Relaxed structures: P6/mmm SrAg5(11-21) on R-3c Ti2O3(01-12)

1 cell of SrAg5(11-21) on 2 of Ti2O3(01-12), with [1-213] along [20-2-1]; the film is strained by +3.2% and +1.6% in the plane and −1.8% along its normal. The learned potential PET-MAD placed the film on the substrate, for up to three pairs of terminations. DFT then relaxed up to 6 Å on each side of the interface, with the rest of the substrate held and the rest of the film rigid, and the same atoms of each slab alone.

The interface (25 Ag, 48 O, 5 Sr and 32 Ti atoms), relaxed in r2SCAN+rVV10:
110
Lattice="5.09 5.4497 0 -5.09 5.4497 0 0 0 40.32" pbc="T T F"
O -0.828 3.56 7.341
O -1.714 6.284 7.349
O 3.377 6.284 7.349
O -0.828 9.01 7.341
Ti -2.346 2.543 7.909
Ti -0.195 5.265 7.915
Ti 4.895 5.265 7.915
Ti -2.346 7.993 7.909
O 0.976 1.378 8.396
O -3.517 4.102 8.402
O 1.573 4.102 8.402
O 0.976 6.828 8.396
Ti -0.019 2.956 9.125
Ti -2.525 5.683 9.131
Ti 2.565 5.683 9.131
Ti -0.019 8.406 9.125
O -1.748 2.046 9.712
O -0.798 4.769 9.714
O 4.292 4.769 9.714
O -1.748 7.496 9.712
O 0.797 2.864 11.031
O -3.341 5.591 11.033
O 1.749 5.59 11.033
O 0.797 8.313 11.031
Ti 0.028 4.691 11.533
Ti -2.573 7.418 11.532
Ti 2.517 7.418 11.532
Ti 0.028 10.141 11.533
O -1.601 3.595 12.209
O -0.944 6.319 12.209
O 4.146 6.319 12.209
O -1.601 9.044 12.209
Ti 0 2.497 12.912
Ti -2.545 5.222 12.912
Ti 2.545 5.222 12.912
Ti 0 7.947 12.912
O 0.801 4.342 13.377
O -3.346 7.067 13.377
O 1.744 7.067 13.377
O 0.801 9.792 13.377
O -0.801 2.499 14.754
O -1.744 5.224 14.754
O 3.346 5.224 14.754
O -0.801 7.949 14.754
Ti 0 4.344 15.219
Ti -2.545 7.069 15.219
Ti 2.545 7.069 15.219
Ti 0 9.794 15.219
O 1.606 3.245 15.911
O -4.147 5.964 15.904
O 0.944 5.963 15.916
O 1.604 8.69 15.901
Ti -0.015 2.133 16.604
Ti -2.536 4.852 16.603
Ti 2.563 4.864 16.628
Ti -0.008 7.59 16.607
O -0.808 3.967 17.078
O -1.734 6.696 17.06
O 3.342 6.703 17.087
O -0.796 9.426 17.088
O 0.805 2.143 18.416
O -3.341 4.865 18.42
O 0.814 7.603 18.423
O 1.76 4.875 18.468
Ti 0.024 3.948 18.938
Ti -2.554 6.712 18.919
Ti 2.535 6.695 18.976
Ti 0.028 9.416 18.977
O -0.933 5.598 19.557
O 4.15 5.592 19.643
O -1.613 8.337 19.61
O -1.586 2.857 19.684
Ti 0.098 1.718 20.305
Ti -2.561 4.56 20.293
Ti 0.019 7.205 20.258
Ti 2.461 4.487 20.393
O 0.869 3.519 20.708
O -3.39 6.251 20.693
O 0.938 8.938 20.747
O 1.652 6.258 20.779
Ag 4.225 5.312 22.73
Ag -1.44 7.971 22.727
Ag -0.909 5.217 22.775
Sr 1.914 7.784 22.76
Ag -0.01 2.501 22.949
Ag 1.841 4.395 24
Sr -3.213 6.343 25.016
Ag 0.135 6.45 25.101
Ag -0.692 9.161 25.121
Ag -0.692 3.769 25.212
Ag 3.59 6.415 25.193
Ag 1.832 8.407 26.301
Ag -0.716 2.212 27.498
Ag -1.564 4.937 27.498
Sr 1.829 4.937 27.498
Ag -0.716 7.662 27.498
Ag 0.133 10.386 27.498
Ag -3.261 6.892 28.666
Ag 0.154 3.421 29.843
Ag -0.699 6.155 29.843
Ag 4.354 6.155 29.842
Ag -1.585 8.871 29.843
Sr 1.834 8.872 29.818
Ag 1.827 5.359 31.076
Sr -3.261 7.253 32.142
Ag -1.587 1.94 32.184
Ag -0.745 4.654 32.185
Ag 0.149 7.39 32.182
Ag -0.695 10.103 32.188
Ag -3.264 4 32.993

The strained slab of P6/mmm SrAg5(11-21) alone (25 Ag and 5 Sr atoms), relaxed in r2SCAN+rVV10:
30
Lattice="5.09 5.4497 0 -5.09 5.4497 0 0 0 24" pbc="T T F"
Ag 0.131 2.488 6.896
Ag -0.738 5.279 6.938
Ag 4.371 5.279 6.936
Ag -1.588 7.938 6.896
Sr 1.818 8.123 6.956
Ag 1.818 4.476 8.059
Ag -0.716 3.736 9.241
Sr -3.271 6.455 9.239
Ag 0.18 6.468 9.249
Ag 3.458 6.468 9.249
Ag -0.736 9.185 9.24
Ag 1.82 8.476 10.392
Ag -0.724 2.218 11.595
Ag -1.573 4.943 11.595
Sr 1.821 4.943 11.595
Ag -0.724 7.668 11.595
Ag 0.124 10.392 11.595
Ag -3.269 6.898 12.763
Ag 0.145 3.427 13.94
Ag -0.707 6.161 13.939
Ag 4.346 6.162 13.938
Ag -1.593 8.877 13.939
Sr 1.826 8.878 13.914
Ag 1.818 5.365 15.172
Sr -3.27 7.259 16.238
Ag -1.595 1.946 16.281
Ag -0.754 4.66 16.282
Ag 0.14 7.396 16.279
Ag -0.704 10.109 16.284
Ag -3.273 4.006 17.09

The interface (25 Ag, 48 O, 5 Sr and 32 Ti atoms), relaxed in r2SCAN+rVV10:
110
Lattice="5.09 5.4497 0 -5.09 5.4497 0 0 0 38.4" pbc="T T F"
O -0.828 3.56 6.696
O -1.714 6.284 6.703
O 3.377 6.284 6.703
O -0.828 9.01 6.696
Ti -2.346 2.543 7.263
Ti -0.195 5.265 7.269
Ti 4.895 5.265 7.269
Ti -2.346 7.993 7.263
O 0.976 1.378 7.75
O -3.517 4.102 7.756
O 1.573 4.102 7.756
O 0.976 6.828 7.75
Ti -0.019 2.956 8.479
Ti -2.525 5.683 8.486
Ti 2.565 5.683 8.486
Ti -0.019 8.406 8.479
O -1.748 2.046 9.067
O -0.798 4.769 9.068
O 4.292 4.769 9.068
O -1.748 7.496 9.067
O 0.797 2.864 10.385
O -3.341 5.591 10.387
O 1.749 5.59 10.387
O 0.797 8.313 10.385
Ti 0.028 4.691 10.887
Ti -2.573 7.418 10.886
Ti 2.517 7.418 10.886
Ti 0.028 10.141 10.887
O -1.601 3.595 11.564
O -0.944 6.319 11.564
O 4.146 6.319 11.564
O -1.601 9.044 11.564
Ti 0 2.497 12.266
Ti -2.545 5.222 12.266
Ti 2.545 5.222 12.266
Ti 0 7.947 12.266
O 0.801 4.342 12.732
O -3.346 7.067 12.732
O 1.744 7.067 12.732
O 0.801 9.792 12.732
O -0.801 2.499 14.108
O -1.744 5.224 14.108
O 3.346 5.224 14.108
O -0.801 7.949 14.108
Ti 0 4.344 14.573
Ti -2.545 7.069 14.573
Ti 2.545 7.069 14.573
Ti 0 9.794 14.573
O 1.606 3.248 15.27
O -4.148 5.969 15.256
O 0.944 5.963 15.275
O 1.603 8.688 15.252
Ti -2.536 4.848 15.942
Ti -0.022 2.14 15.965
Ti 2.563 4.87 15.994
Ti -0.001 7.593 15.961
O -0.808 3.973 16.441
O -1.724 6.694 16.406
O 3.336 6.708 16.449
O -0.8 9.423 16.444
O -3.36 4.875 17.739
O 0.809 2.151 17.77
O 1.764 4.869 17.845
O 0.794 7.6 17.79
Ti -2.532 6.743 18.24
Ti 0.039 3.958 18.307
Ti 2.516 6.675 18.347
Ti 0.015 9.426 18.338
O -0.937 5.607 18.936
O 4.15 5.597 19.014
O -1.617 8.349 18.988
O -1.587 2.854 19.067
Ti -2.573 4.521 19.536
Ti 0.089 1.758 19.668
Ti 0.015 7.212 19.65
Ti 2.483 4.512 19.826
O -3.382 6.271 19.941
O 0.873 3.534 20.098
O 0.941 8.925 20.082
O 1.652 6.27 20.167
Sr 2.006 7.828 22.145
Ag 4.276 5.38 22.207
Ag -3.2 5.758 22.176
Ag -1.358 8.054 22.254
Ag -0.565 5.333 22.369
Ag 0.197 2.557 22.469
Ag 2 4.532 23.492
Ag 0.384 6.596 24.698
Ag 3.755 6.566 24.721
Ag -0.461 9.331 24.655
Ag -0.446 3.884 24.78
Sr -2.975 6.816 24.938
Ag 2.066 8.556 25.904
Ag -0.472 2.362 27.08
Ag -4.714 5.087 27.08
Ag -1.321 5.087 27.08
Sr 2.073 5.087 27.08
Ag -0.472 7.812 27.08
Ag -3.017 7.043 28.25
Ag -0.46 0.866 29.446
Sr -3.016 3.583 29.41
Ag 0.402 3.595 29.408
Ag -0.484 6.315 29.446
Ag -1.35 9.046 29.406
Ag 2.071 5.536 30.63
Ag -0.551 4.76 31.736
Sr -3.017 7.382 31.657
Ag -0.399 10.212 31.737
Ag -1.404 2.111 31.757
Ag 0.453 7.559 31.758

The strained slab of P6/mmm SrAg5(11-21) alone (25 Ag and 5 Sr atoms), relaxed in r2SCAN+rVV10:
30
Lattice="5.09 5.4497 0 -5.09 5.4497 0 0 0 24" pbc="T T F"
Ag -3.023 6.123 6.882
Ag 0.334 2.689 7.698
Ag -0.523 5.416 7.741
Ag 4.656 5.417 7.742
Ag -1.289 8.138 7.699
Sr 2.068 8.306 7.72
Ag 2.067 4.667 8.831
Sr -3.023 6.68 10.031
Ag 0.408 6.662 10.043
Ag 3.725 6.662 10.044
Ag -0.422 3.911 10.081
Ag -0.536 9.361 10.081
Ag 2.066 8.631 11.236
Ag -0.479 2.405 12.407
Ag -4.721 5.13 12.407
Ag -1.327 5.13 12.407
Sr 2.066 5.13 12.407
Ag -0.479 7.855 12.407
Ag -3.024 7.086 13.577
Sr -3.023 3.626 14.738
Ag 0.395 3.638 14.735
Ag -1.356 9.09 14.733
Ag -0.467 0.909 14.774
Ag -0.49 6.359 14.774
Ag 2.064 5.579 15.958
Sr -3.023 7.425 16.984
Ag -1.411 2.155 17.084
Ag -0.557 4.803 17.064
Ag 0.446 7.602 17.086
Ag -0.405 10.255 17.065
